Relaxed structures from a DFT study of Sb on N's site at the I1 stacking fault on (0001) in GaN (P63mc)

They can include metastable forms and reference structures, such as a clean host or a free molecule. Learned potentials proposed many of the starting structures, and made any amorphous part.

A guest at one site (Ga108N107Sb), relaxed in r2SCAN:
216
Lattice="9.551 -5.5143 0 0 11.0286 0 -1.5918 0.9191 23.3344" pbc="T T T"
Ga 7.96 -2.759 0.001
Ga 1.593 2.756 -0.001
Ga 0.001 5.513 0.001
N 4.775 -2.757 1.943
N 7.959 -2.759 1.948
N -0.001 0 1.946
N 3.185 0 1.945
N 6.366 0 1.939
N 1.592 2.756 1.949
N 4.776 2.755 1.945
N 7.958 2.756 1.943
N 0.001 5.515 1.948
N 3.183 5.514 1.946
N 6.368 5.514 1.941
N 1.591 8.27 1.941
Ga 4.778 -0.921 2.578
Ga 7.956 -0.918 2.573
Ga 0 1.837 2.582
Ga 3.184 1.837 2.582
Ga 6.37 1.835 2.578
Ga 1.592 4.595 2.582
Ga 4.778 4.596 2.573
Ga 7.956 4.593 2.577
Ga 6.364 7.35 2.578
Ga 0 7.356 2.578
Ga 3.183 7.355 2.577
Ga 1.592 10.106 2.573
N 4.781 -0.923 4.524
N 7.952 -0.916 4.517
N -0.003 1.836 4.534
N 3.186 1.836 4.533
N 6.373 1.834 4.524
N 1.592 4.598 4.534
N 4.782 4.598 4.517
N 7.953 4.591 4.524
N 6.361 7.348 4.524
N 0 7.359 4.524
N 3.184 7.359 4.524
N 1.592 10.102 4.517
Ga 7.946 -2.751 5.147
Ga 3.184 -0.015 5.147
Ga 4.789 2.763 5.147
Ga -0.013 5.522 5.147
Ga 3.196 5.522 5.147
Ga -0.001 11.013 5.147
Ga 4.775 -2.758 5.17
Ga 6.366 0 5.17
Ga 1.592 2.757 5.162
Ga 7.959 2.757 5.17
Ga 6.369 5.515 5.169
Ga 1.592 8.269 5.169
N 4.775 -2.758 7.12
N 7.932 -2.744 7.088
N 3.185 -0.031 7.088
N 6.364 0.001 7.12
N 1.592 2.757 7.129
N 4.802 2.77 7.088
N 7.959 2.757 7.12
N -0.025 5.53 7.088
N 3.209 5.53 7.088
N 6.37 5.516 7.12
N 1.592 8.267 7.12
N -0.002 10.998 7.088
Ga -0.053 1.807 7.669
Ga 3.237 1.807 7.669
Ga 1.592 4.656 7.669
Ga 4.779 -0.924 7.763
Ga 7.956 -0.918 7.759
Ga 6.373 1.837 7.763
Ga 4.778 4.596 7.759
Ga 7.956 4.59 7.763
Ga -0.002 7.357 7.763
Ga 3.186 7.357 7.763
Ga 6.362 7.351 7.763
Ga 1.592 10.106 7.759
N -0.074 1.795 9.596
N 3.258 1.795 9.596
N 1.592 4.68 9.596
N 1.592 -0.918 9.718
N 4.781 -0.923 9.714
N 7.961 -0.92 9.718
N 6.373 1.835 9.714
N 4.774 4.594 9.718
N 7.954 4.591 9.714
N 6.361 7.349 9.714
N 0 7.359 9.714
N 3.184 7.359 9.714
Ga 1.592 2.757 9.875
Ga 4.775 -2.758 10.35
Ga 7.954 -2.758 10.357
Ga 3.186 -0.005 10.357
Ga 6.365 0.001 10.363
Ga 4.781 2.757 10.357
Ga 7.959 2.757 10.35
Ga -0.003 5.518 10.357
Ga 3.186 5.518 10.357
Ga 6.369 5.515 10.363
Ga 1.592 8.269 10.363
Ga -0.003 11.024 10.357
N 4.775 -2.758 12.301
N 7.834 -2.752 12.323
N 3.241 -0.111 12.323
N 6.347 0.011 12.325
Sb 1.592 2.757 12.253
N 4.901 2.762 12.323
N 7.959 2.757 12.301
N 6.388 5.526 12.325
N -0.067 5.619 12.323
N 3.251 5.619 12.323
N 1.592 8.247 12.325
N -0.058 10.917 12.323
Ga 7.976 -4.586 12.981
Ga 6.291 -1.814 12.974
Ga 4.759 0.928 12.981
Ga 7.9 0.972 12.974
Ga 6.444 3.7 12.974
Ga 1.592 6.413 12.981
Ga 4.835 6.487 12.974
Ga -0.017 9.112 12.974
Ga 3.2 9.112 12.974
Ga 1.592 0.544 13.098
Ga -0.325 3.863 13.098
Ga 3.508 3.863 13.098
N 7.965 -4.592 14.94
N 6.351 -1.832 14.934
N 4.769 0.922 14.94
N 7.945 0.929 14.934
N 6.383 3.682 14.934
N 1.592 6.426 14.94
N 4.789 6.443 14.934
N -0.003 9.173 14.934
N 3.186 9.173 14.934
N 1.592 0.842 15.022
N -0.067 3.714 15.022
N 3.25 3.714 15.022
Ga 1.592 2.757 15.512
Ga 4.775 -2.758 15.588
Ga 7.925 -2.765 15.613
Ga 3.207 -0.026 15.613
Ga 6.364 0.002 15.578
Ga 4.81 2.749 15.613
Ga 7.959 2.757 15.588
Ga -0.011 5.547 15.613
Ga 3.194 5.547 15.613
Ga 6.371 5.516 15.578
Ga 1.592 8.267 15.578
Ga -0.024 11.002 15.613
N 4.775 -2.758 17.535
N 6.37 -0.002 17.53
N 1.591 2.757 17.491
N 7.959 2.756 17.535
N 6.365 5.513 17.53
N 1.592 8.274 17.53
N 7.946 -2.765 17.553
N 3.196 -0.008 17.553
N 4.788 2.749 17.553
N 0 5.529 17.553
N 3.184 5.529 17.553
N -0.013 11.02 17.553
Ga 1.591 0.923 18.149
Ga 0.003 3.674 18.15
Ga 3.18 3.674 18.149
Ga 6.363 -1.835 18.178
Ga 4.783 0.914 18.183
Ga 7.954 0.921 18.178
Ga 6.372 3.679 18.177
Ga 1.591 6.442 18.183
Ga 4.78 6.435 18.178
Ga 7.951 6.429 18.183
Ga 0 9.184 18.178
Ga 3.183 9.184 18.177
N 6.365 -1.836 20.123
N 1.591 0.92 20.104
N 4.778 0.917 20.126
N 7.956 0.919 20.123
N 0.001 3.675 20.105
N 3.182 3.675 20.104
N 6.369 3.678 20.122
N 1.591 6.435 20.126
N 4.778 6.433 20.123
N 7.957 6.432 20.126
N 0.001 9.187 20.123
N 3.183 9.187 20.122
Ga 7.961 -2.756 20.749
Ga 0.003 0.001 20.748
Ga 3.18 0 20.747
Ga 1.591 2.757 20.744
Ga 4.773 2.759 20.747
Ga -0.001 5.51 20.749
Ga 3.184 5.511 20.748
Ga 4.776 -2.757 20.757
Ga 6.367 -0.001 20.76
Ga 7.959 2.756 20.757
Ga 6.368 5.514 20.759
Ga 1.592 8.27 20.759
N 4.776 -2.757 22.701
N 7.96 -2.757 22.698
N 0.001 0 22.697
N 3.182 0 22.695
N 6.368 -0.001 22.705
N 1.591 2.757 22.694
N 4.774 2.758 22.695
N 7.959 2.756 22.701
N -0.001 5.512 22.698
N 3.183 5.512 22.697
N 6.368 5.514 22.703
N 1.592 8.27 22.703
Ga 3.183 -1.837 23.332
Ga -1.591 0.92 23.332
Ga 1.592 0.92 23.331
Ga 4.773 0.92 23.328
Ga 3.183 3.675 23.331
Ga 6.366 3.675 23.332
Ga 1.591 6.431 23.332
Ga 4.775 6.432 23.331
Ga 0 9.191 23.331

A guest at one site (Ga108N107Sb), relaxed in r2SCAN:
216
Lattice="9.551 -5.5143 0 0 11.0286 0 -1.5918 0.9191 23.3344" pbc="T T T"
N 7.952 -2.753 1.932
N 3.183 -0.005 1.938
N 6.372 -0.003 1.923
N 1.588 2.759 1.939
N 4.779 2.759 1.938
N 7.965 2.761 1.931
N -0.008 5.518 1.932
N 3.183 5.521 1.924
N 6.374 5.518 1.932
N 1.592 8.263 1.932
N 4.775 8.264 1.931
N -0.006 11.025 1.924
Ga 6.367 -3.676 2.577
Ga 4.787 -0.927 2.554
Ga 7.958 -0.919 2.577
Ga -0.014 1.831 2.554
Ga 3.183 1.838 2.564
Ga 6.38 1.831 2.554
Ga 1.59 4.61 2.554
Ga 4.776 4.61 2.554
Ga 7.959 4.595 2.578
Ga -0.001 7.352 2.577
Ga 3.183 7.352 2.578
Ga 1.579 10.101 2.554
N 6.367 -3.676 4.526
N 4.799 -0.936 4.495
N 7.957 -0.918 4.529
N -0.027 1.826 4.495
N 3.183 1.838 4.525
N 6.394 1.826 4.495
N 1.588 4.624 4.495
N 4.778 4.624 4.495
N 7.96 4.596 4.529
N 0 7.352 4.526
N 3.183 7.351 4.529
N 1.568 10.092 4.495
Ga 3.183 -0.055 5.074
Ga 1.544 2.785 5.073
Ga 4.823 2.785 5.073
Ga 7.952 -2.755 5.168
Ga 0.002 0.001 5.17
Ga 6.364 0.001 5.17
Ga 7.965 2.759 5.168
Ga -0.006 5.519 5.168
Ga 3.183 5.511 5.17
Ga 6.372 5.519 5.168
Ga 1.59 8.264 5.168
Ga 4.776 8.264 5.168
N 3.183 -0.079 6.997
N 1.524 2.796 6.997
N 4.843 2.796 6.997
N 7.949 -2.748 7.119
N 0.017 0.01 7.132
N 6.349 0.01 7.132
N 7.969 2.766 7.119
N -0.013 5.518 7.119
N 3.183 5.494 7.132
N 6.38 5.518 7.119
N 1.594 8.258 7.119
N 4.772 8.258 7.119
Ga 3.183 1.838 7.313
Ga 6.367 -3.676 7.76
Ga 4.76 -0.931 7.764
Ga 7.945 -0.912 7.766
Ga -0.003 1.857 7.764
Ga 6.369 1.857 7.764
Ga 1.574 4.587 7.764
Ga 4.793 4.587 7.764
Ga 7.972 4.603 7.766
Ga 3.183 7.337 7.766
Ga 0 7.352 7.76
Ga 1.607 10.098 7.764
N 6.367 -3.676 9.712
N 4.818 -1.036 9.729
N 7.928 -0.902 9.724
Sb 3.183 1.838 9.699
N -0.124 1.859 9.729
N 6.49 1.859 9.729
N 7.989 4.613 9.724
N 1.512 4.691 9.729
N 4.855 4.691 9.729
N 3.183 7.317 9.724
N 0 7.352 9.712
N 1.548 9.992 9.729
Ga 7.88 -2.722 10.375
Ga 0.027 0.016 10.364
Ga 6.339 0.016 10.364
Ga 8.037 2.792 10.375
Ga 3.183 5.482 10.364
Ga -0.07 5.564 10.375
Ga 6.437 5.564 10.375
Ga 1.583 8.186 10.375
Ga 4.784 8.186 10.375
Ga 3.183 -0.378 10.528
Ga 1.265 2.945 10.528
Ga 5.102 2.946 10.528
N 7.937 -2.739 12.338
N 0.012 0.007 12.325
N 6.355 0.007 12.325
N 7.98 2.775 12.339
N -0.027 5.523 12.338
N 3.183 5.5 12.325
N 6.394 5.524 12.338
N 1.596 8.243 12.338
N 4.77 8.243 12.339
N 3.183 -0.082 12.45
N 1.521 2.798 12.45
N 4.846 2.798 12.45
Ga 7.975 -4.577 12.979
Ga 6.342 -1.834 12.979
Ga 1.591 0.919 12.988
Ga 4.775 0.919 12.987
Ga 7.942 0.938 12.979
Ga 3.183 3.676 12.987
Ga 1.583 6.41 12.979
Ga 4.783 6.41 12.979
Ga 0.024 9.195 12.979
Ga -0.063 3.712 13.051
Ga 6.429 3.712 13.051
Ga 3.183 9.118 13.051
N 7.965 -4.588 14.932
N 6.357 -1.836 14.932
N 1.592 0.919 14.94
N 4.774 0.919 14.94
N 7.952 0.926 14.932
N 3.183 3.675 14.94
N 1.588 6.423 14.932
N 4.778 6.423 14.932
N 0.01 9.192 14.932
N -0.024 3.689 14.98
N 6.39 3.69 14.98
N 3.183 9.163 14.98
Ga 7.944 -2.756 15.587
Ga 0.003 0.002 15.574
Ga 3.183 -0.006 15.569
Ga 6.363 0.002 15.574
Ga 1.587 2.76 15.57
Ga 4.779 2.76 15.569
Ga 7.974 2.758 15.587
Ga -0.009 5.526 15.587
Ga 3.183 5.51 15.574
Ga 6.376 5.526 15.587
Ga 1.585 8.257 15.587
Ga 4.781 8.257 15.587
N 7.954 -2.758 17.531
N 3.183 -0.001 17.52
N 6.368 -0.001 17.522
N 1.59 2.758 17.521
N 4.776 2.758 17.52
N 7.964 2.756 17.53
N -0.002 5.519 17.531
N 3.183 5.515 17.522
N 6.369 5.519 17.531
N 1.588 8.267 17.531
N 4.779 8.267 17.53
N -0.001 11.028 17.522
Ga 7.961 -4.595 18.165
Ga 6.366 -1.837 18.164
Ga 1.592 0.92 18.155
Ga 4.774 0.92 18.154
Ga 7.957 0.919 18.164
Ga -0.001 3.676 18.156
Ga 3.183 3.675 18.155
Ga 6.368 3.676 18.154
Ga 1.592 6.431 18.165
Ga 4.774 6.431 18.164
Ga 0.001 9.192 18.164
Ga 3.183 9.19 18.154
N 7.96 -4.595 20.11
N 3.183 -1.838 20.102
N 6.366 -1.838 20.108
N 1.591 0.919 20.104
N 4.774 0.919 20.103
N 7.958 0.919 20.108
N -0.001 3.676 20.105
N 3.183 3.676 20.104
N 6.367 3.676 20.102
N 1.592 6.432 20.11
N 4.774 6.432 20.108
N 0 9.192 20.108
Ga 4.774 -2.757 20.739
Ga 7.959 -2.756 20.741
Ga 0.002 0 20.742
Ga 3.183 -0.001 20.737
Ga 6.366 0 20.738
Ga 1.591 2.757 20.739
Ga 4.775 2.757 20.737
Ga 7.958 2.758 20.739
Ga -0.002 5.513 20.741
Ga 3.184 5.512 20.742
Ga 6.367 5.513 20.737
Ga 1.592 8.272 20.737
N 4.775 -2.757 22.684
N 7.958 -2.756 22.688
N 0.001 -0.001 22.689
N 3.183 -0.002 22.686
N 6.367 0 22.683
N 1.591 2.757 22.689
N 4.776 2.758 22.686
N 7.959 2.757 22.684
N -0.002 5.514 22.688
N 3.185 5.514 22.689
N 6.366 5.513 22.682
N 1.592 8.272 22.682
Ga 6.364 -1.836 23.32
Ga 1.592 0.918 23.322
Ga 4.777 0.918 23.314
Ga 7.955 0.921 23.32
Ga -0.001 3.676 23.323
Ga 3.184 3.676 23.322
Ga 6.37 3.678 23.32
Ga 1.591 6.436 23.315
Ga 4.779 6.435 23.32
Ga 7.956 6.432 23.315
Ga 0 9.187 23.32
Ga 3.183 9.187 23.32

A guest at one site (Ga108N107Sb), relaxed in r2SCAN:
216
Lattice="9.551 -5.5143 0 0 11.0286 0 -1.5918 0.9191 23.3344" pbc="T T T"
Ga 4.777 -2.754 0.006
Ga 7.96 -2.758 0.018
Ga 3.184 0 0.002
Ga 6.366 -0.003 0.006
Ga 1.595 2.757 0.007
Ga 4.773 2.756 0.006
Ga 7.959 2.757 0.018
Ga 0.001 5.514 0.015
Ga 3.184 5.514 0.018
Ga 6.368 5.514 0.015
Ga 1.591 8.274 0.006
Ga 0.002 11.026 0.007
N 4.777 -2.756 1.953
N 7.96 -2.757 1.961
N 0.001 -0.001 1.956
N 3.185 0 1.952
N 6.367 -0.001 1.953
N 1.594 2.757 1.956
N 4.775 2.757 1.953
N 7.96 2.757 1.961
N 0.001 5.514 1.959
N 3.184 5.514 1.961
N 6.368 5.514 1.959
N 1.592 8.273 1.953
Ga 6.367 -3.676 2.59
Ga 1.593 -0.919 2.589
Ga 4.777 -0.919 2.589
Ga 7.959 -0.918 2.59
Ga 0.002 1.837 2.59
Ga 3.185 1.837 2.589
Ga 6.366 1.837 2.587
Ga 1.592 4.595 2.593
Ga 4.776 4.594 2.59
Ga 7.96 4.595 2.593
Ga 0.002 7.353 2.59
Ga 3.184 7.354 2.587
N 6.368 -3.677 4.535
N 1.593 -0.921 4.536
N 4.779 -0.921 4.537
N 7.96 -0.919 4.535
N 0 1.838 4.537
N 3.186 1.838 4.536
N 6.367 1.837 4.533
N 1.592 4.598 4.54
N 4.776 4.594 4.535
N 7.957 4.594 4.54
N 0.001 7.353 4.535
N 3.185 7.353 4.533
Ga 7.957 -2.756 5.17
Ga 3.186 -0.001 5.167
Ga 6.372 0.001 5.17
Ga 1.593 2.759 5.167
Ga 4.779 2.758 5.17
Ga 7.959 2.752 5.169
Ga -0.003 5.517 5.17
Ga 3.188 5.517 5.169
Ga 6.364 5.516 5.17
Ga 1.593 8.268 5.17
Ga 4.777 8.267 5.17
Ga -0.001 11.027 5.167
N 7.954 -2.754 7.116
N 3.191 -0.004 7.114
N 6.378 0.002 7.115
N 7.957 2.747 7.115
N 1.593 2.764 7.114
N 4.782 2.76 7.116
N -0.006 5.521 7.116
N 3.191 5.521 7.115
N 6.358 5.516 7.116
N 1.593 8.264 7.116
N 4.779 8.262 7.115
N -0.005 11.025 7.114
Ga 4.794 -0.93 7.731
Ga -0.005 1.841 7.735
Ga 3.19 1.841 7.735
Ga 1.593 4.615 7.731
Ga 7.942 4.585 7.731
Ga 1.593 10.103 7.735
Ga 7.963 -0.92 7.764
Ga 6.366 1.835 7.765
Ga 4.772 4.595 7.764
Ga 6.37 7.349 7.764
Ga -0.001 7.355 7.764
Ga 3.186 7.355 7.765
N 4.816 -0.943 9.667
N 7.972 -0.923 9.717
N -0.002 1.839 9.679
N 3.187 1.839 9.679
N 6.358 1.829 9.717
N 1.592 4.641 9.667
N 4.764 4.591 9.717
N 7.92 4.572 9.667
N 6.377 7.343 9.717
N -0.002 7.365 9.717
N 3.187 7.364 9.717
N 1.592 10.106 9.679
Ga 3.227 -0.025 10.247
Ga 1.592 2.806 10.247
Ga -0.042 11.003 10.247
Ga 4.789 -2.76 10.352
Ga 7.97 -2.764 10.358
Ga 6.376 -0.01 10.352
Ga 4.766 2.751 10.358
Ga 7.947 2.754 10.352
Ga 0.005 5.526 10.351
Ga 3.18 5.526 10.352
Ga 6.359 5.504 10.351
Ga 1.592 8.283 10.358
N 3.249 -0.038 12.173
N 1.592 2.832 12.173
N -0.065 10.991 12.173
N 4.792 -2.759 12.305
N 7.978 -2.768 12.322
N 6.377 -0.014 12.305
N 4.758 2.746 12.322
N 7.943 2.755 12.305
N 0.008 5.529 12.305
N 3.177 5.529 12.305
N 6.359 5.5 12.305
N 1.592 8.292 12.322
Ga 1.592 0.919 12.502
Ga 3.201 -1.831 12.949
Ga 4.778 0.9 12.949
Ga 7.96 0.918 12.943
Ga 0.016 3.687 12.949
Ga 3.169 3.687 12.949
Ga 4.776 6.433 12.944
Ga 7.958 6.414 12.949
Ga -0.017 9.198 12.949
Ga 6.384 -1.848 12.962
Ga 6.352 3.666 12.962
Ga 1.592 6.451 12.962
N 6.397 -1.855 14.921
Sb 1.592 0.919 14.874
N 4.899 0.9 14.915
N 7.959 0.918 14.894
N 6.338 3.659 14.921
N -0.046 3.791 14.915
N 3.23 3.792 14.915
N 4.776 6.433 14.894
N 7.836 6.415 14.915
N 1.592 6.467 14.921
N -0.077 9.092 14.915
N 3.261 9.092 14.915
Ga 7.988 -2.774 15.563
Ga 6.446 -0.03 15.565
Ga 4.747 2.74 15.564
Ga 7.895 2.703 15.565
Ga 6.289 5.485 15.565
Ga -0.014 5.596 15.565
Ga 3.198 5.597 15.565
Ga 4.84 8.217 15.565
Ga 1.592 8.304 15.564
Ga 3.512 -0.19 15.708
Ga 1.592 3.136 15.708
Ga -0.328 10.839 15.708
N 7.969 -2.763 17.526
N 6.384 -0.007 17.525
N 7.945 2.746 17.525
N 4.767 2.752 17.526
N -0.002 5.531 17.525
N 3.186 5.531 17.526
N 6.352 5.507 17.525
N 1.592 8.281 17.526
N 4.79 8.26 17.526
N 3.251 -0.039 17.625
N 1.592 2.834 17.625
N -0.066 10.99 17.625
Ga 1.592 0.919 18.115
Ga 6.374 -1.842 18.167
Ga 4.813 0.928 18.208
Ga 7.96 0.919 18.18
Ga -0.026 3.703 18.208
Ga 3.21 3.703 18.208
Ga 6.362 3.672 18.167
Ga 1.592 6.44 18.167
Ga 4.776 6.433 18.18
Ga 7.923 6.442 18.208
Ga -0.01 9.154 18.208
Ga 3.195 9.154 18.208
N 7.946 -4.588 20.147
N 6.366 -1.838 20.12
N 1.592 0.919 20.09
N 4.79 0.927 20.147
N 7.96 0.919 20.127
N -0.013 3.684 20.147
N 3.198 3.684 20.147
N 6.37 3.677 20.12
N 1.592 6.431 20.12
N 4.776 6.433 20.127
N 0 9.174 20.147
N 3.184 9.174 20.147
Ga 0.003 0.001 20.744
Ga 3.182 0.001 20.743
Ga 1.592 2.754 20.744
Ga 4.782 -2.76 20.77
Ga 7.952 -2.753 20.777
Ga 6.373 -0.004 20.77
Ga 4.784 2.762 20.777
Ga 7.953 2.754 20.77
Ga 0.001 5.521 20.77
Ga 3.184 5.521 20.77
Ga 6.362 5.51 20.77
Ga 1.592 8.262 20.777
N 4.78 -2.758 22.714
N 7.958 -2.756 22.719
N 0.001 0.001 22.698
N 3.183 0.001 22.697
N 6.371 -0.003 22.714
N 1.592 2.756 22.698
N 4.778 2.758 22.718
N 7.956 2.756 22.714
N 0.002 5.517 22.715
N 3.183 5.518 22.714
N 6.366 5.512 22.715
N 1.592 8.269 22.718

A guest at one site (Ga108N107Sb), relaxed in r2SCAN:
216
Lattice="9.551 -5.5143 0 0 11.0286 0 -1.5918 0.9191 23.3344" pbc="T T T"
N 4.776 -2.757 1.935
N 7.931 -2.744 1.901
N 3.187 -0.031 1.902
N 6.368 0 1.937
N 1.592 2.757 1.934
N 4.804 2.77 1.902
N 7.959 2.757 1.935
N -0.025 5.532 1.901
N 3.209 5.532 1.902
N 6.367 5.514 1.936
N 1.592 8.272 1.936
N -0.003 10.997 1.901
Ga -0.051 1.809 2.476
Ga 3.235 1.809 2.477
Ga 1.592 4.654 2.477
Ga 1.592 -0.917 2.577
Ga 4.781 -0.924 2.577
Ga 7.961 -0.92 2.577
Ga 6.374 1.835 2.577
Ga 4.774 4.594 2.577
Ga 7.954 4.591 2.577
Ga 6.361 7.35 2.577
Ga -0.001 7.359 2.577
Ga 3.185 7.36 2.577
N -0.071 1.797 4.399
N 3.255 1.797 4.399
N 1.592 4.677 4.399
N 1.592 -0.901 4.539
N 4.789 -0.923 4.528
N 7.975 -0.928 4.539
N 6.377 1.828 4.528
N 4.76 4.586 4.539
N 7.946 4.592 4.528
N 6.358 7.343 4.528
N 0.004 7.365 4.528
N 3.18 7.365 4.528
Ga 1.592 2.757 4.694
Ga 4.776 -2.757 5.166
Ga 7.957 -2.775 5.171
Ga 3.2 0.007 5.171
Ga 6.38 -0.008 5.179
Ga 4.778 2.74 5.171
Ga 7.959 2.757 5.166
Ga 0.014 5.525 5.171
Ga 3.17 5.525 5.171
Ga 6.354 5.507 5.179
Ga 1.592 8.286 5.179
Ga -0.016 11.036 5.171
N 4.776 -2.757 7.116
N 7.836 -2.774 7.136
N 3.26 -0.098 7.136
N 6.396 -0.016 7.139
N 4.899 2.74 7.136
Sb 1.592 2.757 7.075
N 7.959 2.757 7.116
N 6.339 5.498 7.139
N -0.047 5.629 7.136
N 3.231 5.629 7.136
N 1.592 8.304 7.139
N -0.076 10.93 7.136
Ga 4.84 -0.972 7.786
Ga 1.592 -0.888 7.785
Ga 7.987 -0.935 7.784
Ga 6.446 1.809 7.786
Ga 7.895 4.542 7.786
Ga 4.748 4.58 7.784
Ga 6.289 7.324 7.786
Ga -0.014 7.434 7.785
Ga 3.198 7.435 7.786
Ga -0.323 1.652 7.926
Ga 3.507 1.652 7.926
Ga 1.592 4.968 7.925
N 1.592 -0.908 9.748
N 4.79 -0.93 9.746
N 7.969 -0.925 9.748
N 6.384 1.831 9.746
N 4.766 4.59 9.748
N 7.945 4.584 9.746
N 6.351 7.345 9.746
N -0.002 7.37 9.746
N 3.186 7.371 9.746
N -0.066 1.8 9.843
N 3.25 1.8 9.843
N 1.592 4.672 9.843
Ga 1.592 2.757 10.334
Ga 4.776 -2.757 10.399
Ga 7.923 -2.75 10.426
Ga 3.196 -0.035 10.426
Ga 6.374 -0.004 10.385
Ga 4.812 2.764 10.426
Ga 7.959 2.757 10.399
Ga -0.024 5.542 10.426
Ga 3.208 5.542 10.426
Ga 6.361 5.511 10.385
Ga 1.592 8.279 10.385
Ga -0.012 10.994 10.426
N 4.776 -2.757 12.349
N 6.365 0.002 12.34
N 1.592 2.757 12.313
N 7.959 2.757 12.349
N 6.37 5.516 12.34
N 1.592 8.268 12.34
N 7.945 -2.75 12.367
N 3.185 -0.016 12.367
N 4.79 2.764 12.367
N -0.013 5.523 12.367
N 3.197 5.523 12.367
N -0.001 11.013 12.367
Ga 7.96 -4.595 12.986
Ga 6.359 -1.83 12.996
Ga 1.592 0.923 12.975
Ga 4.775 0.919 12.986
Ga 7.948 0.922 12.996
Ga 0.003 3.674 12.976
Ga 3.18 3.674 12.975
Ga 6.376 3.684 12.996
Ga 1.592 6.433 12.986
Ga 4.787 6.437 12.996
Ga 0.003 9.179 12.996
Ga 3.181 9.179 12.996
N 7.96 -4.595 14.933
N 6.364 -1.835 14.94
N 1.592 0.921 14.926
N 4.776 0.919 14.933
N 7.955 0.92 14.94
N 0.002 3.675 14.926
N 3.181 3.675 14.926
N 6.371 3.68 14.939
N 1.592 6.433 14.933
N 4.78 6.434 14.94
N 0.001 9.186 14.94
N 3.183 9.186 14.939
Ga 4.776 -2.757 15.574
Ga 7.96 -2.756 15.564
Ga 0.002 0 15.563
Ga 3.182 0 15.562
Ga 6.365 0.002 15.574
Ga 1.592 2.757 15.565
Ga 4.774 2.759 15.562
Ga 7.959 2.757 15.574
Ga -0.001 5.512 15.564
Ga 3.184 5.512 15.563
Ga 6.371 5.516 15.573
Ga 1.592 8.267 15.573
N 4.776 -2.757 17.517
N 7.96 -2.756 17.513
N 0.001 0.001 17.512
N 3.183 0 17.51
N 6.367 0 17.519
N 1.592 2.757 17.513
N 4.775 2.758 17.51
N 7.959 2.757 17.517
N 0 5.513 17.513
N 3.184 5.513 17.512
N 6.369 5.515 17.517
N 1.592 8.27 17.517
Ga 7.96 -4.594 18.148
Ga 3.184 -1.837 18.147
Ga 6.368 -1.839 18.15
Ga 1.593 0.919 18.147
Ga 4.773 0.92 18.144
Ga 7.96 0.919 18.15
Ga 0 3.676 18.149
Ga 3.184 3.675 18.146
Ga 6.366 3.676 18.147
Ga 1.592 6.432 18.148
Ga 4.776 6.433 18.146
Ga 0 9.191 18.146
N 7.958 -4.595 20.095
N 3.184 -1.838 20.092
N 6.367 -1.84 20.096
N 1.593 0.919 20.094
N 4.774 0.92 20.089
N 7.96 0.92 20.096
N 0 3.676 20.098
N 3.185 3.675 20.094
N 6.367 3.676 20.092
N 1.591 6.434 20.095
N 4.776 6.434 20.09
N 0 9.19 20.09
Ga 7.959 -2.758 20.731
Ga 3.187 -0.001 20.728
Ga 6.364 0.002 20.722
Ga 1.593 2.756 20.73
Ga 4.778 2.755 20.728
Ga 7.96 2.761 20.727
Ga 0 5.515 20.731
Ga 3.186 5.515 20.722
Ga 6.364 5.513 20.727
Ga 1.592 8.275 20.727
Ga 4.772 8.269 20.727
Ga 0 11.026 20.722
N 7.955 -2.759 22.681
N 3.191 -0.004 22.673
N 6.361 0.004 22.665
N 1.596 2.755 22.68
N 4.782 2.753 22.673
N 7.959 2.765 22.673
N 0 5.519 22.681
N 3.19 5.518 22.665
N 6.36 5.51 22.673
N 1.592 8.279 22.673
N 4.769 8.267 22.673
N 0 11.022 22.665
Ga 3.184 -1.838 23.32
Ga 6.353 -1.831 23.295
Ga 1.593 0.904 23.295
Ga 4.775 0.919 23.32
Ga 7.946 0.928 23.295
Ga 0 3.676 23.306
Ga 3.198 3.683 23.295
Ga 6.367 3.676 23.32
Ga 1.605 6.442 23.295
Ga 4.776 6.433 23.32
Ga 7.958 6.418 23.295
Ga 0 9.19 23.32
